Relaxed crystal structures

U3TiSb5 (P63/mcm), relaxed in r2SCAN+rVV10:
{"group": "P6_3/mcm", "cell": {"a": 9.236, "c": 6.138}, "sites": [["U", "6g", 0.3869, 0, 0.25], ["Ti", "2b", 0, 0, 0], ["Sb", "4d", "1/3", "2/3", 0], ["Sb", "6g", 0.7406, 0, 0.25]]}

U3VSb5 (P63/mcm), relaxed in r2SCAN+rVV10:
{"group": "P6_3/mcm", "cell": {"a": 9.188, "c": 6.174}, "sites": [["U", "6g", 0.3872, 0, 0.25], ["V", "2b", 0, 0, 0], ["Sb", "4d", "1/3", "2/3", 0], ["Sb", "6g", 0.7433, 0, 0.25]]}

U3MoSb5 (P63/mcm), relaxed in r2SCAN+rVV10:
{"group": "P6_3/mcm", "cell": {"a": 9.165, "c": 6.209}, "sites": [["U", "6g", 0.3872, 0, 0.25], ["Mo", "2b", 0, 0, 0], ["Sb", "4d", "1/3", "2/3", 0], ["Sb", "6g", 0.7432, 0, 0.25]]}

La3MoSb5 (P63/mcm), no spin, relaxed in r2SCAN+rVV10:
{"group": "P6_3/mcm", "cell": {"a": 9.495, "c": 6.271}, "sites": [["La", "6g", 0.3797, 0, 0.25], ["Mo", "2b", 0, 0, 0], ["Sb", "4d", "1/3", "2/3", 0], ["Sb", "6g", 0.7514, 0, 0.25]]}

Y3TiSb5 (P63/mcm), relaxed in r2SCAN+rVV10:
{"group": "P6_3/mcm", "cell": {"a": 9.218, "c": 6.126}, "sites": [["Y", "6g", 0.3822, 0, 0.25], ["Ti", "2b", 0, 0, 0], ["Sb", "4d", "1/3", "2/3", 0], ["Sb", "6g", 0.7419, 0, 0.25]]}

Pa3TiSb5 (P63/mcm), relaxed in r2SCAN+rVV10:
{"group": "P6_3/mcm", "cell": {"a": 9.204, "c": 6.109}, "sites": [["Pa", "6g", 0.3875, 0, 0.25], ["Ti", "2b", 0, 0, 0], ["Sb", "4d", "1/3", "2/3", 0], ["Sb", "6g", 0.7385, 0, 0.25]]}

Pa3TaSb5 (P63/mcm), relaxed in r2SCAN+rVV10:
{"group": "P6_3/mcm", "cell": {"a": 9.2, "c": 6.063}, "sites": [["Pa", "6g", 0.384, 0, 0.25], ["Ta", "2b", 0, 0, 0], ["Sb", "4d", "1/3", "2/3", 0], ["Sb", "6g", 0.7343, 0, 0.25]]}

Pa3NbSb5 (P63/mcm), relaxed in r2SCAN+rVV10:
{"group": "P6_3/mcm", "cell": {"a": 9.203, "c": 6.077}, "sites": [["Pa", "6g", 0.3843, 0, 0.25], ["Nb", "2b", 0, 0, 0], ["Sb", "4d", "1/3", "2/3", 0], ["Sb", "6g", 0.7336, 0, 0.25]]}

U3TaSb5 (P63/mcm), relaxed in r2SCAN+rVV10:
{"group": "P6_3/mcm", "cell": {"a": 9.273, "c": 6.093}, "sites": [["U", "6g", 0.3827, 0, 0.25], ["Ta", "2b", 0, 0, 0], ["Sb", "4d", "1/3", "2/3", 0], ["Sb", "6g", 0.7368, 0, 0.25]]}

Pa3VSb5 (P63/mcm), relaxed in r2SCAN+rVV10:
{"group": "P6_3/mcm", "cell": {"a": 9.147, "c": 6.19}, "sites": [["Pa", "6g", 0.3897, 0, 0.25], ["V", "2b", 0, 0, 0], ["Sb", "4d", "1/3", "2/3", 0], ["Sb", "6g", 0.742, 0, 0.25]]}
